Relaxed point defects in Nb13Co11Ge12 (Pm)

Each is one defect in a periodic cell, named by the atoms that it adds and removes. Nearby atoms may have rearranged, and its site needn't be the most stable one. Unless it was free, the lattice is the bulk crystal's, which may come from another functional.

One Nb vacancy (Co22Ge24Nb25, net moment 0.1 μB), relaxed in r2SCAN:
71
Lattice="-6.3034 0 -7.1894 -0.0916 0 14.4359 0 11.2436 0" pbc="T T T"
Nb -6.231 0 -5.834
Nb -6.162 3.693 -5.824
Nb -6.162 7.55 -5.824
Ge -4.866 5.622 -4.41
Ge -4.92 1.754 -4.308
Ge -4.92 9.489 -4.308
Co -5.455 3.716 -3.119
Co -5.455 7.528 -3.119
Nb -3.259 5.622 -2.26
Nb -3.272 1.98 -2.222
Nb -3.272 9.263 -2.222
Ge -4.617 0 -0.983
Ge -4.646 3.787 -0.815
Ge -4.646 7.457 -0.815
Co -2.283 3.764 -0.472
Co -2.283 7.479 -0.472
Co -2.311 0 -0.42
Co -4.07 1.869 0.395
Co -4.07 9.375 0.395
Co -4.052 5.622 0.512
Ge -1.644 5.622 0.825
Ge -1.756 1.9 0.853
Ge -1.756 9.344 0.853
Nb -6.15 0 1.204
Nb -6.26 3.804 1.334
Nb -6.26 7.439 1.334
Nb -3.053 0 2.262
Nb -3.03 3.843 2.267
Nb -3.03 7.401 2.267
Ge -4.852 1.975 2.618
Ge -4.852 9.268 2.618
Ge -4.944 5.622 2.83
Co -0.993 1.927 3.141
Co -0.993 9.317 3.141
Co -0.896 5.622 3.154
Nb -5.463 0 4.085
Co -5.46 3.706 4.102
Co -5.46 7.537 4.102
Ge -1.367 0 4.401
Ge -1.513 3.764 4.467
Ge -1.513 7.479 4.467
Nb -3.337 1.823 4.969
Nb -3.34 5.622 4.963
Nb -3.337 9.42 4.969
Nb -0.16 1.875 5.864
Nb -0.194 5.622 5.904
Nb -0.16 9.369 5.864
Ge -4.676 3.737 6.391
Ge -4.676 7.506 6.391
Ge -4.602 0 6.57
Co -2.257 0 6.777
Co -2.322 3.734 6.763
Co -2.322 7.51 6.763
Co -4.149 5.622 7.707
Co -4.108 1.936 7.77
Co -4.108 9.308 7.77
Ge -1.738 1.876 8.08
Ge -1.831 5.622 8.075
Ge -1.738 9.368 8.08
Nb -3.132 0 9.456
Nb -3.149 3.718 9.502
Nb -3.149 7.526 9.502
Co -0.935 1.829 10.362
Co -0.984 5.622 10.371
Co -0.935 9.414 10.362
Ge -1.708 0 11.717
Ge -1.49 3.725 11.654
Ge -1.49 7.519 11.654
Nb -0.186 5.622 13.081
Nb -0.221 1.811 13.188
Nb -0.221 9.433 13.188
